Relaxed point defects in ErSbO4 (P-1)

Each is one defect in a periodic cell, named by the atoms that it adds and removes. Nearby atoms may have rearranged, and its site needn't be the most stable one. Unless it was free, the lattice is the bulk crystal's, which may come from another functional.

One interstitial Sb atom (Er16O64Sb17, charge +3), loosely relaxed in r2SCAN:
97
Lattice="-10.6042 -0.0016 -0.0187 -5.0809 -6.3064 7.4447 -4.9877 8.564 7.4435" pbc="T T T"
O -7.336 -0.277 1.207
O -2.079 -0.283 1.204
O -10.556 1.192 2.399
O -5.259 1.215 2.455
Er -3.831 -0.451 2.702
Er -9.086 -0.426 2.708
O -10.7 -2.035 2.834
O -5.413 -2.03 2.858
O -7.799 1.69 2.867
O -2.487 1.708 2.896
O -13.094 -0.638 4.45
O -7.808 -0.62 4.509
O -10.254 3.083 4.54
O -4.942 3.093 4.581
Er -11.845 1.532 4.696
Er -6.529 1.53 4.676
Er -11.568 -2.172 4.824
Er -6.275 -2.173 4.841
O -10.374 -0.119 4.923
O -5.066 -0.137 4.921
Er -11.568 5.242 4.868
Er -6.244 5.239 4.882
O -7.62 3.579 5.02
O -12.883 -3.847 5.141
O -12.898 3.563 5.096
O -7.549 -3.854 5.209
O -9.741 -2.32 6.13
Sb -14.185 -0.523 6.078
Sb -8.91 -0.481 6.149
O -8.273 1.372 6.145
Sb -14.435 -4.19 6.247
O -4.423 -2.313 6.178
O -13.61 1.342 6.158
Sb -14.427 3.18 6.211
Sb -9.116 3.175 6.179
O -9.739 5.062 6.181
O -4.396 5.08 6.185
Sb -14.196 6.908 6.223
Sb -9.129 -4.187 6.253
Sb -8.89 6.831 6.327
O -12.447 -1.238 6.847
O -10.846 -4.965 6.913
O -5.546 -5 6.935
O -7.203 -1.259 6.891
O -10.811 2.408 6.933
O -7.148 6.153 6.927
O -5.508 2.39 6.987
O -12.496 6.129 6.95
O -15.186 -0.304 7.829
O -9.752 -0.233 7.906
O -8.214 3.468 7.918
O -15.108 7.163 7.942
O -13.511 -3.958 7.957
O -8.247 -3.985 7.986
O -13.504 3.422 7.961
O -9.775 7.221 7.999
Sb -11.432 -1.022 8.541
Sb -11.775 -4.732 8.631
Sb -6.511 -4.741 8.645
O -16.314 -2.909 8.648
Sb -6.396 -1.059 8.642
O -12.289 0.803 8.623
Sb -11.724 2.745 8.636
Sb -6.51 2.735 8.647
O -16.31 4.577 8.581
O -10.932 4.575 8.627
Sb -11.52 6.467 8.647
O -10.939 -2.902 8.676
Sb -6.25 6.473 8.655
O -7.03 0.82 8.783
O -13.131 -1.459 9.512
Sb -14.18 0.185 9.485
Er -14.447 4.633 9.751
O -13.004 6.144 9.829
O -7.732 6.083 9.811
O -7.823 -1.379 9.864
O -10.301 2.357 9.916
O -15.7 2.532 9.949
Er -9.118 4.444 9.94
Er -14.479 -3.174 10
Er -9.139 -3.087 10.05
O -15.739 -0.979 10.221
Er -8.867 0.687 10.193
O -10.531 -0.867 10.29
O -7.625 2.852 10.318
O -12.698 3.14 10.34
Er -14.229 2.136 11.388
O -15.122 4.119 11.94
O -13.003 0.4 11.998
O -18.183 0.522 11.984
O -9.858 4.289 11.999
Er -17.088 2.696 12.172
Er -11.329 2.771 12.21
O -10.133 0.966 12.429
O -15.582 1.029 12.669
O -13.369 2.464 13.483
O -18.72 2.503 13.614

One interstitial Sb atom (Er16O64Sb17, charge +4, atomic moments summing to 0.9 μB), loosely relaxed in r2SCAN:
97
Lattice="-10.6042 -0.0016 -0.0187 -5.0809 -6.3064 7.4447 -4.9877 8.564 7.4435" pbc="T T T"
O -7.331 -0.277 1.193
O -2.06 -0.291 1.199
O -10.553 1.197 2.405
O -5.252 1.219 2.448
Er -9.083 -0.425 2.708
Er -3.819 -0.444 2.689
O -10.685 -2.046 2.825
O -5.393 -2.024 2.857
O -7.796 1.672 2.873
O -2.494 1.701 2.892
O -13.11 -0.634 4.455
O -7.818 -0.623 4.514
O -10.281 3.098 4.558
O -4.953 3.119 4.564
Er -11.854 1.53 4.696
Er -6.531 1.534 4.684
Er -11.584 -2.17 4.798
Er -6.284 -2.169 4.829
O -10.388 -0.123 4.918
O -5.084 -0.131 4.938
Er -11.583 5.244 4.892
Er -6.246 5.214 4.872
O -7.654 3.579 4.996
O -12.911 3.567 5.075
O -7.581 -3.864 5.171
O -12.889 -3.84 5.177
O -9.761 -2.332 6.116
Sb -14.195 -0.509 6.081
Sb -8.928 -0.484 6.147
O -8.286 1.369 6.143
O -4.449 -2.289 6.216
O -13.612 1.352 6.167
Sb -14.427 3.185 6.199
Sb -9.124 3.17 6.19
O -9.748 5.061 6.194
O -4.411 5.075 6.196
Sb -14.212 6.899 6.226
Sb -14.446 -4.161 6.273
Sb -9.135 -4.187 6.25
Sb -8.893 6.821 6.321
O -10.845 -4.977 6.903
O -5.564 -4.96 6.935
O -7.225 -1.279 6.896
O -12.46 -1.21 6.856
O -10.821 2.391 6.948
O -5.533 2.401 6.922
O -12.492 6.138 6.95
O -7.141 6.139 6.9
O -15.188 -0.252 7.856
O -9.79 -0.223 7.901
O -13.474 3.464 7.935
O -8.202 3.452 7.924
O -15.105 7.137 7.948
O -13.511 -3.951 7.976
O -8.241 -3.982 7.976
O -9.761 7.229 7.992
Sb -11.454 -1.029 8.543
Sb -11.774 -4.734 8.634
Sb -6.41 -1.055 8.637
Sb -6.484 2.699 8.609
Sb -11.714 2.775 8.641
O -16.294 4.532 8.629
O -10.901 4.585 8.64
Sb -11.498 6.475 8.646
Sb -6.509 -4.738 8.655
O -16.306 -2.888 8.703
O -10.947 -2.902 8.673
O -12.378 0.827 8.693
Sb -6.243 6.455 8.651
O -7.068 0.812 8.753
O -13.153 -1.456 9.523
Sb -14.196 0.18 9.508
O -15.486 2.268 9.71
Er -14.397 4.649 9.728
O -7.714 6.082 9.817
O -12.979 6.155 9.836
O -7.811 -1.372 9.888
O -10.277 2.36 9.913
Er -14.46 -3.191 10.042
Er -9.136 -3.087 10.043
Er -9.072 4.432 9.951
O -15.732 -0.889 10.241
Er -8.873 0.672 10.198
O -10.544 -0.856 10.28
O -7.468 2.877 10.328
O -12.681 3.146 10.341
Er -14.219 2.183 11.416
O -13.058 0.373 11.921
O -15.165 4.087 11.896
O -18.194 0.536 11.998
O -9.845 4.307 12.004
Er -11.302 2.786 12.212
Er -17.107 2.681 12.282
O -10.152 0.951 12.428
O -15.578 1.039 12.668
O -13.351 2.447 13.482
O -18.77 2.509 13.64

One interstitial Sb atom (Er16O64Sb17, charge +2, atomic moments summing to 0.9 μB), loosely relaxed in r2SCAN:
97
Lattice="-10.6042 -0.0016 -0.0187 -5.0809 -6.3064 7.4447 -4.9877 8.564 7.4435" pbc="T T T"
O -7.339 -0.284 1.212
O -2.086 -0.292 1.21
O -10.557 1.178 2.409
O -5.261 1.203 2.463
Er -3.833 -0.456 2.709
Er -9.085 -0.429 2.711
O -10.698 -2.042 2.836
O -5.413 -2.036 2.86
O -7.804 1.689 2.874
O -2.493 1.702 2.901
O -13.081 -0.631 4.437
O -7.8 -0.612 4.496
O -10.254 3.081 4.534
O -4.95 3.106 4.57
Er -11.842 1.537 4.696
Er -6.524 1.533 4.677
Er -11.57 -2.169 4.827
Er -6.275 -2.166 4.847
O -10.369 -0.115 4.919
O -5.061 -0.135 4.911
Er -11.563 5.246 4.859
Er -6.242 5.242 4.879
O -7.619 3.589 5.015
O -12.887 -3.843 5.137
O -12.895 3.58 5.084
O -7.552 -3.85 5.205
O -9.746 -2.321 6.125
Sb -14.172 -0.515 6.08
Sb -8.903 -0.477 6.149
O -13.601 1.363 6.144
O -8.264 1.38 6.14
Sb -14.442 -4.186 6.246
O -4.429 -2.316 6.177
Sb -14.427 3.191 6.205
Sb -9.117 3.181 6.176
O -9.741 5.071 6.173
O -4.398 5.095 6.174
Sb -14.194 6.917 6.218
Sb -9.133 -4.186 6.25
Sb -8.889 6.835 6.325
O -12.422 -1.258 6.84
O -10.854 -4.973 6.909
O -5.553 -5.014 6.928
O -7.211 -1.275 6.885
O -10.812 2.409 6.926
O -12.493 6.135 6.945
O -7.147 6.155 6.927
O -5.516 2.397 6.978
O -15.173 -0.304 7.842
O -9.732 -0.224 7.916
O -8.229 3.488 7.92
O -15.107 7.167 7.942
O -13.516 -3.961 7.96
O -8.254 -3.995 7.987
O -13.513 3.439 7.964
O -9.771 7.22 8.002
Sb -11.421 -1.03 8.54
Sb -6.511 -4.751 8.649
Sb -11.777 -4.737 8.635
Sb -6.395 -1.064 8.65
O -12.294 0.795 8.616
Sb -11.732 2.738 8.633
Sb -6.522 2.733 8.645
O -16.309 4.578 8.578
O -10.935 4.573 8.625
Sb -11.52 6.462 8.648
O -16.315 -2.929 8.659
O -10.932 -2.916 8.689
Sb -6.249 6.469 8.658
O -7.047 0.825 8.786
O -13.124 -1.463 9.533
Sb -14.175 0.179 9.485
Er -14.45 4.625 9.752
O -13.007 6.135 9.829
O -7.732 6.073 9.814
O -7.819 -1.385 9.89
O -10.308 2.355 9.922
Er -9.124 4.439 9.937
Er -14.482 -3.173 9.998
O -15.714 2.541 9.961
Er -9.135 -3.088 10.051
O -15.709 -0.998 10.249
Er -8.868 0.686 10.191
O -10.521 -0.867 10.3
O -7.638 2.86 10.33
O -12.706 3.135 10.35
Er -14.235 2.125 11.379
O -15.126 4.119 11.935
O -12.999 0.396 12
O -18.176 0.53 11.98
O -9.864 4.288 11.992
Er -17.086 2.703 12.167
Er -11.334 2.774 12.205
O -10.132 0.977 12.424
O -15.579 1.036 12.662
O -13.366 2.465 13.475
O -18.714 2.509 13.61

O in place of one Er atom (Er15O65Sb16, charge +1, atomic moments summing to 1.7 μB), loosely relaxed in r2SCAN:
96
Lattice="-10.6042 -0.0016 -0.0187 -5.0809 -6.3064 7.4447 -4.9877 8.564 7.4435" pbc="T T T"
O -2.041 -0.247 1.265
O -7.388 -0.179 1.368
O -10.657 1.126 2.542
O -5.41 1.285 2.496
Er -9.216 -0.483 2.716
Er -3.813 -0.393 2.717
O -10.76 -2.042 2.859
O -5.429 -1.945 2.872
O -2.584 1.711 2.877
O -7.75 2.348 2.856
O -13.134 -0.643 4.529
O -7.801 -0.503 4.458
Er -11.838 1.483 4.583
O -4.883 3.149 4.556
O -10.301 3.109 4.676
Er -6.482 1.617 4.779
Er -11.569 -2.196 4.877
Er -6.271 -2.126 4.868
Er -11.529 5.291 4.86
Er -6.195 5.284 4.917
O -12.933 -3.85 5.02
O -10.379 -0.148 4.955
O -5.072 -0.061 4.984
O -12.838 3.57 5.048
O -7.573 -3.83 5.07
O -7.529 3.63 5.221
O -9.682 -2.307 6.143
O -4.416 -2.31 6.138
O -13.558 1.374 6.148
O -8.294 1.418 6.141
Sb -14.449 -4.22 6.18
Sb -9.095 -4.217 6.176
Sb -14.232 -0.477 6.213
Sb -8.877 -0.46 6.161
Sb -14.36 3.204 6.189
O -9.709 5.12 6.208
O -4.337 5.106 6.203
Sb -14.177 6.963 6.216
Sb -8.885 6.955 6.201
Sb -9.078 3.243 6.283
O -10.814 -5.005 6.873
O -12.499 -1.251 6.944
O -7.162 -1.191 6.879
O -5.483 2.439 6.936
O -7.155 6.213 6.909
O -12.437 6.258 6.941
O -5.523 -4.993 6.958
O -10.802 2.444 6.971
O -13.449 -3.968 7.834
O -8.25 -3.999 7.941
O -15.119 -0.231 7.95
O -9.808 -0.137 7.874
O -13.473 3.45 7.94
O -15.123 7.214 7.93
O -9.839 7.273 7.912
O -8.188 3.491 8.001
Sb -11.778 -4.669 8.513
O -10.941 -2.832 8.59
Sb -11.443 -0.936 8.553
Sb -6.255 6.481 8.648
Sb -6.455 -4.666 8.673
O -16.335 -2.863 8.658
Sb -6.256 -1.002 8.671
O -7.072 0.863 8.681
Sb -11.762 2.72 8.684
Sb -6.447 2.72 8.652
O -16.276 4.569 8.662
O -10.965 4.576 8.74
Sb -11.533 6.502 8.678
O -12.412 0.756 8.818
O -7.865 -1.325 9.722
O -13.068 6.107 9.775
O -7.793 6.126 9.756
O -10.299 2.335 9.907
O -15.593 2.407 9.896
Er -9.139 -3.023 9.972
O -13.711 -2.891 10.041
O -13.094 -1.708 10.017
Er -14.414 4.434 9.955
Er -9.087 4.423 10.006
Er -14.259 0.738 10.2
Er -8.801 0.704 10.174
O -10.525 -0.855 10.284
O -15.898 -0.665 10.324
O -7.545 2.842 10.338
O -12.861 2.864 10.334
O -12.911 0.418 11.94
O -18.192 0.481 11.979
O -9.949 4.24 11.991
O -15.221 4.254 11.976
Er -16.857 2.699 12.114
Er -11.538 2.686 12.122
O -15.421 1.032 12.4
O -10.132 1.004 12.443
O -13.307 2.5 13.537
O -18.623 2.511 13.561

O in place of one Er atom (Er15O65Sb16, charge -1), loosely relaxed in r2SCAN:
96
Lattice="-10.6042 -0.0016 -0.0187 -5.0809 -6.3064 7.4447 -4.9877 8.564 7.4435" pbc="T T T"
O -2.066 -0.247 1.242
O -7.393 -0.177 1.384
O -10.638 1.089 2.505
O -5.354 1.259 2.471
Er -9.229 -0.487 2.725
Er -3.812 -0.387 2.718
O -10.778 -2.055 2.86
O -5.442 -1.937 2.883
O -2.543 1.735 2.888
O -7.619 2.374 2.85
O -13.162 -0.681 4.513
O -7.822 -0.526 4.468
O -4.907 3.122 4.548
Er -11.74 1.615 4.59
O -10.258 3.179 4.663
Er -6.524 1.629 4.765
Er -6.248 5.278 4.848
Er -11.59 -2.186 4.887
Er -6.274 -2.122 4.883
Er -11.469 5.219 4.857
O -12.939 -3.865 4.993
O -10.398 -0.139 4.957
O -5.092 -0.059 5.002
O -12.894 3.609 5.039
O -7.576 -3.826 5.095
O -7.482 3.619 5.317
O -9.692 -2.31 6.115
O -4.411 -2.316 6.124
O -13.545 1.379 6.115
O -8.317 1.404 6.144
Sb -14.449 -4.232 6.173
Sb -9.112 -4.213 6.19
Sb -14.22 -0.474 6.196
Sb -8.904 -0.459 6.178
Sb -14.384 3.199 6.18
Sb -9.133 3.238 6.225
O -4.393 5.095 6.192
Sb -14.185 6.93 6.193
Sb -8.888 6.974 6.224
O -9.692 5.157 6.259
O -10.831 -4.991 6.886
O -5.529 -5.012 6.945
O -12.496 -1.241 6.939
O -7.177 -1.2 6.879
O -5.472 2.401 6.948
O -12.44 6.243 6.943
O -7.152 6.226 6.903
O -10.833 2.434 7.021
O -13.445 -4 7.8
O -8.242 -3.994 7.946
O -15.106 -0.242 7.938
O -9.854 -0.17 7.881
O -13.494 3.45 7.94
O -15.119 7.193 7.926
O -9.854 7.304 7.929
O -8.235 3.45 7.991
Sb -11.79 -4.64 8.553
O -16.318 -2.871 8.627
O -10.892 -2.837 8.563
Sb -11.501 -0.971 8.616
Sb -6.474 2.712 8.63
Sb -6.265 6.484 8.641
Sb -6.439 -4.672 8.678
Sb -6.239 -1.014 8.661
O -7.075 0.85 8.662
Sb -11.769 2.713 8.697
O -16.3 4.562 8.656
Sb -11.545 6.511 8.687
O -12.412 0.78 8.829
O -10.98 4.584 8.763
O -7.845 -1.345 9.696
O -7.812 6.112 9.729
O -13.088 6.097 9.774
O -10.314 2.339 9.945
O -15.608 2.392 9.88
Er -14.44 4.423 9.943
Er -9.128 -3.023 9.982
Er -9.095 4.405 10
O -13.611 -2.799 10.059
O -12.884 -1.546 10.087
Er -14.242 0.717 10.212
Er -8.795 0.688 10.157
O -10.432 -0.848 10.287
O -15.899 -0.648 10.313
O -7.552 2.829 10.332
O -12.879 2.878 10.345
O -18.188 0.438 11.968
O -12.904 0.491 11.966
O -15.224 4.238 11.973
O -9.958 4.241 11.987
Er -16.864 2.678 12.104
Er -11.548 2.682 12.133
O -15.423 1.028 12.41
O -10.145 1 12.441
O -18.637 2.485 13.527
O -13.318 2.517 13.559

O in place of one Er atom (Er15O65Sb16, charge -3), loosely relaxed in r2SCAN:
96
Lattice="-10.6042 -0.0016 -0.0187 -5.0809 -6.3064 7.4447 -4.9877 8.564 7.4435" pbc="T T T"
O -7.316 -0.265 1.268
O -2.056 -0.272 1.329
O -10.546 1.229 2.423
O -5.241 1.226 2.428
Er -3.851 -0.478 2.746
Er -9.095 -0.425 2.717
O -10.715 -1.969 2.874
O -5.448 -2.045 2.9
O -7.804 1.738 2.893
O -2.477 1.789 2.896
O -13.119 -0.634 4.51
O -7.838 -0.633 4.523
O -10.118 3.033 4.525
O -4.826 3.022 4.501
Er -11.798 1.584 4.675
Er -6.487 1.564 4.687
Er -6.389 5.339 4.714
Er -11.459 5.346 4.821
Er -11.582 -2.185 4.867
Er -6.292 -2.184 4.885
O -5.067 -0.134 4.926
O -10.383 -0.107 4.969
O -12.926 -3.854 5.118
O -7.634 -3.835 5.137
O -12.809 3.634 5.086
O -7.486 3.556 5.161
O -4.414 -2.353 6.086
O -13.58 1.382 6.093
O -9.624 5.083 6.124
O -4.464 5.093 6.081
Sb -14.479 -4.261 6.189
Sb -9.176 -4.198 6.234
O -9.736 -2.304 6.16
Sb -14.215 -0.489 6.183
Sb -8.917 -0.478 6.217
O -8.251 1.368 6.164
Sb -14.374 3.229 6.16
Sb -9.07 3.198 6.196
Sb -14.23 6.908 6.179
Sb -8.897 6.968 6.261
O -10.885 -4.954 6.946
O -5.591 -5.038 6.932
O -12.515 -1.255 6.941
O -7.187 -1.225 6.911
O -10.785 2.441 6.895
O -5.501 2.453 6.863
O -12.577 6.114 6.984
O -7.168 6.196 6.99
O -15.176 -0.307 7.831
O -13.557 -3.965 7.937
O -9.857 -0.221 7.91
O -13.432 3.502 7.881
O -8.15 3.477 7.936
O -15.148 7.216 7.902
O -8.241 -3.941 7.962
O -9.732 7.163 8.063
O -16.282 -2.914 8.532
O -10.952 -2.858 8.621
Sb -11.723 2.697 8.63
Sb -6.413 2.73 8.591
O -10.875 4.57 8.603
Sb -11.527 6.439 8.634
Sb -11.805 -4.677 8.663
Sb -6.501 -4.712 8.658
Sb -6.216 -0.979 8.661
Sb -11.599 -0.928 8.7
O -12.329 0.866 8.705
O -7.027 0.861 8.719
O -16.197 4.579 8.674
Sb -6.226 6.455 8.689
O -15.287 2.341 9.437
O -7.809 -1.35 9.693
O -10.146 2.334 9.752
O -13.057 6.104 9.78
Er -9.144 -2.995 9.949
Er -14.462 -2.933 9.943
O -7.721 6.06 9.858
O -12.851 -1.554 9.995
Er -14.337 4.37 10
Er -9.09 4.375 9.985
Er -8.797 0.671 10.147
O -15.804 -1.129 10.289
O -10.353 -0.872 10.297
O -7.388 2.934 10.316
O -12.582 3.17 10.312
O -15.491 1.744 10.776
O -18.202 0.477 11.968
O -9.951 4.161 11.986
O -15.261 4.306 11.999
O -12.892 0.622 12.093
Er -11.663 2.635 12.174
Er -16.834 2.674 12.216
O -10.15 1.024 12.387
O -15.713 1 12.996
O -18.677 2.476 13.611
O -13.378 2.554 13.682

O in place of one Er atom (Er15O65Sb16, charge +2, atomic moments summing to 0.8 μB), loosely relaxed in r2SCAN:
96
Lattice="-10.6042 -0.0016 -0.0187 -5.0809 -6.3064 7.4447 -4.9877 8.564 7.4435" pbc="T T T"
O -7.348 -0.21 1.33
O -1.96 -0.209 1.329
O -10.695 1.091 2.461
O -5.404 1.303 2.487
Er -9.117 -0.512 2.706
Er -3.816 -0.387 2.738
O -10.721 -2.015 2.849
O -8.813 3.155 2.783
O -5.407 -1.957 2.857
O -2.566 1.75 2.858
O -7.948 1.964 2.919
O -13.124 -0.608 4.534
O -7.775 -0.552 4.465
Er -11.876 1.501 4.637
O -10.246 3.095 4.616
O -4.882 3.165 4.561
Er -11.574 -2.175 4.849
Er -6.473 1.605 4.764
Er -6.245 -2.149 4.862
O -10.359 -0.116 4.935
Er -11.522 5.306 4.854
Er -6.186 5.301 4.926
O -12.935 -3.829 5.014
O -5.059 -0.071 4.964
O -7.594 -3.817 5.062
O -12.826 3.573 5.057
O -7.517 3.621 5.207
Sb -9.129 -4.207 6.145
Sb -8.857 -0.463 6.143
O -8.273 1.413 6.137
Sb -14.442 -4.208 6.177
O -9.718 -2.289 6.167
O -4.409 -2.302 6.153
Sb -14.235 -0.468 6.217
O -13.566 1.387 6.158
Sb -14.36 3.224 6.196
O -9.695 5.119 6.188
O -4.329 5.123 6.204
Sb -14.162 6.976 6.207
Sb -8.877 6.962 6.188
Sb -9.076 3.234 6.271
O -10.833 -4.969 6.875
O -5.554 -4.963 6.931
O -12.489 -1.236 6.928
O -7.151 -1.207 6.888
O -10.813 2.441 6.94
O -5.475 2.451 6.937
O -12.42 6.254 6.922
O -7.134 6.254 6.911
O -13.477 -3.968 7.854
O -8.308 -3.96 7.924
O -9.766 -0.107 7.863
O -13.466 3.46 7.941
O -15.099 7.229 7.922
O -9.806 7.271 7.906
O -15.108 -0.231 7.956
O -8.18 3.507 7.983
Sb -11.804 -4.673 8.524
Sb -11.398 -0.887 8.498
Sb -6.539 -4.594 8.591
Sb -6.447 2.729 8.644
Sb -6.216 6.48 8.645
O -16.314 -2.86 8.695
O -11.037 -2.81 8.685
Sb -6.256 -0.982 8.681
O -7.068 0.875 8.682
Sb -11.752 2.728 8.671
O -16.26 4.576 8.658
O -10.941 4.571 8.717
Sb -11.499 6.488 8.65
O -12.417 0.757 8.806
O -7.871 -1.319 9.724
O -13.038 6.106 9.756
O -7.757 6.158 9.762
O -10.293 2.347 9.895
O -15.597 2.434 9.898
Er -14.399 4.439 9.946
Er -9.167 -2.998 9.987
Er -9.069 4.444 9.998
Er -8.793 0.728 10.179
Er -14.27 0.785 10.203
O -13.22 -2.078 10.296
O -10.571 -0.828 10.271
O -15.888 -0.643 10.322
O -12.854 2.866 10.326
O -7.549 2.853 10.328
O -12.907 0.421 11.932
O -18.173 0.506 11.974
O -15.24 4.275 11.957
O -9.947 4.259 11.984
Er -16.87 2.711 12.107
Er -11.533 2.696 12.118
O -10.117 1.013 12.428
O -15.413 1.054 12.396
O -18.625 2.527 13.559
O -13.302 2.518 13.559

O in place of one Er atom (Er15O65Sb16, charge -2, atomic moments summing to 0.9 μB), loosely relaxed in r2SCAN:
96
Lattice="-10.6042 -0.0016 -0.0187 -5.0809 -6.3064 7.4447 -4.9877 8.564 7.4435" pbc="T T T"
O -7.313 -0.257 1.263
O -2.038 -0.283 1.335
O -10.56 1.243 2.44
O -5.253 1.233 2.434
Er -3.839 -0.457 2.745
Er -9.097 -0.395 2.718
O -10.683 -1.997 2.874
O -5.416 -2.046 2.899
O -7.815 1.75 2.89
O -2.498 1.776 2.896
O -13.127 -0.629 4.515
O -7.843 -0.619 4.522
O -4.851 3.035 4.514
O -10.149 3.079 4.525
Er -11.807 1.582 4.669
Er -6.506 1.557 4.681
Er -6.379 5.324 4.719
Er -11.612 -2.179 4.845
Er -6.302 -2.175 4.874
O -5.074 -0.127 4.924
Er -11.46 5.313 4.851
O -10.396 -0.107 4.963
O -12.921 -3.869 5.133
O -7.638 -3.84 5.109
O -12.827 3.63 5.076
O -7.499 3.554 5.166
O -9.751 -2.334 6.099
O -4.43 -2.346 6.096
O -13.591 1.388 6.099
O -9.627 5.091 6.147
O -4.452 5.094 6.1
Sb -14.489 -4.246 6.202
Sb -9.173 -4.223 6.214
Sb -14.228 -0.483 6.186
Sb -8.934 -0.488 6.209
O -8.273 1.37 6.169
Sb -14.379 3.23 6.161
Sb -9.086 3.199 6.194
Sb -14.223 6.905 6.187
Sb -8.871 6.962 6.261
O -10.893 -4.959 6.933
O -5.592 -5.024 6.943
O -12.535 -1.253 6.941
O -7.203 -1.225 6.909
O -5.499 2.446 6.894
O -10.799 2.452 6.891
O -12.545 6.137 6.979
O -7.147 6.173 7
O -15.201 -0.291 7.831
O -13.567 -3.958 7.943
O -9.866 -0.24 7.903
O -13.444 3.507 7.894
O -8.179 3.497 7.944
O -15.129 7.194 7.917
O -8.247 -3.942 7.951
O -9.721 7.179 8.051
O -16.296 -2.896 8.582
O -10.959 -2.857 8.617
Sb -11.718 2.698 8.631
Sb -6.464 2.753 8.565
O -10.882 4.578 8.619
Sb -11.502 6.458 8.639
Sb -11.81 -4.668 8.659
Sb -6.508 -4.71 8.664
Sb -6.24 -0.973 8.656
Sb -11.609 -0.927 8.692
O -12.324 0.872 8.696
O -7.03 0.883 8.736
O -16.173 4.535 8.704
Sb -6.212 6.444 8.696
O -15.259 2.252 9.442
O -7.819 -1.343 9.703
O -10.145 2.343 9.764
O -13.017 6.14 9.807
Er -9.153 -2.996 9.95
O -7.693 6.05 9.878
Er -14.462 -2.912 9.951
O -12.87 -1.527 9.99
Er -9.094 4.39 10
Er -14.278 4.455 9.983
Er -8.818 0.659 10.164
O -15.815 -1.025 10.298
O -10.363 -0.878 10.294
O -7.334 2.94 10.327
O -12.604 3.15 10.31
O -15.398 1.605 10.63
O -15.235 4.153 11.949
O -18.174 0.502 11.973
O -9.941 4.16 11.991
O -12.873 0.613 12.094
Er -11.647 2.631 12.166
Er -16.896 2.651 12.269
O -10.13 1.014 12.381
O -15.647 1.019 12.901
O -18.683 2.481 13.627
O -13.349 2.543 13.689

O in place of one Sb atom (Er16O65Sb15, charge +1), loosely relaxed in r2SCAN:
96
Lattice="-10.6042 -0.0016 -0.0187 -5.0809 -6.3064 7.4447 -4.9877 8.564 7.4435" pbc="T T T"
O -7.275 -0.313 1.228
O -2.03 -0.228 1.247
O -5.23 1.226 2.459
O -10.548 1.271 2.488
O -5.358 -1.895 2.716
Er -9.102 -0.423 2.711
O -10.717 -1.939 2.838
Er -3.701 -0.36 2.804
O -7.788 1.729 2.897
O -2.493 1.765 2.907
O -13.11 -0.566 4.571
O -7.835 -0.602 4.554
O -4.953 3.119 4.595
O -10.253 3.256 4.637
Er -11.832 1.58 4.716
Er -6.551 1.558 4.732
Er -11.566 -2.115 4.827
Er -6.265 -2.13 4.807
Er -11.578 5.248 4.918
O -10.383 -0.082 4.993
O -5.08 -0.116 4.982
O -12.867 -3.808 5.146
O -12.895 3.586 5.085
O -7.675 3.628 5.107
Er -6.261 5.264 5.058
O -7.575 -3.881 5.16
Sb -14.434 -4.174 6.213
Sb -9.177 -4.176 6.206
O -9.74 -2.301 6.166
O -4.447 -2.291 6.187
Sb -14.227 -0.472 6.239
Sb -8.928 -0.463 6.239
O -13.622 1.398 6.155
O -8.317 1.41 6.184
Sb -14.424 3.221 6.223
O -4.313 5.132 6.156
Sb -14.181 6.995 6.212
Sb -9.142 3.221 6.296
O -9.953 5.155 6.488
O -5.526 -4.951 6.941
O -12.513 -1.258 6.944
O -7.193 -1.223 6.936
O -6.875 6.128 6.893
O -12.487 6.167 6.909
O -10.787 -5.077 6.966
O -10.841 2.413 6.981
O -5.556 2.497 6.969
O -9.784 6.084 7.589
O -8.235 -4.015 7.932
O -15.192 -0.175 7.942
O -13.515 -3.97 7.966
O -9.864 -0.231 7.959
O -13.521 3.432 7.968
O -8.204 3.507 7.986
O -15.016 7.263 7.956
Sb -11.584 6.357 8.641
Sb -6.202 6.481 8.608
Sb -11.778 -4.73 8.661
Sb -6.468 -4.689 8.663
O -10.975 -2.891 8.687
O -16.283 -2.843 8.717
Sb -11.574 -1.001 8.682
Sb -6.309 -0.955 8.692
O -12.414 0.81 8.662
Sb -11.791 2.65 8.689
Sb -6.468 2.754 8.702
O -7.111 0.883 8.754
O -16.233 4.552 8.79
O -11.137 4.458 8.945
O -13.13 -1.339 9.787
O -7.831 -1.349 9.811
O -7.709 6.168 9.821
O -15.642 2.345 9.944
O -10.314 2.305 9.931
Er -9.089 4.514 9.884
O -13.034 6.102 9.884
Er -9.162 -3.025 10.039
Er -14.221 0.695 9.99
Er -14.391 4.401 9.994
Er -14.435 -3.017 10.051
Er -8.87 0.675 10.231
O -15.812 -0.82 10.343
O -10.522 -0.859 10.369
O -12.9 2.766 10.355
O -7.571 2.947 10.361
O -12.999 0.549 11.971
O -18.083 0.584 11.992
Er -11.415 2.745 12.029
O -15.254 4.288 11.993
O -9.892 4.342 11.954
Er -16.906 2.778 12.113
O -15.154 1.114 12.297
O -10.084 1.025 12.381
O -13.906 1.029 12.98
O -13.329 2.486 13.256
O -18.634 2.556 13.563
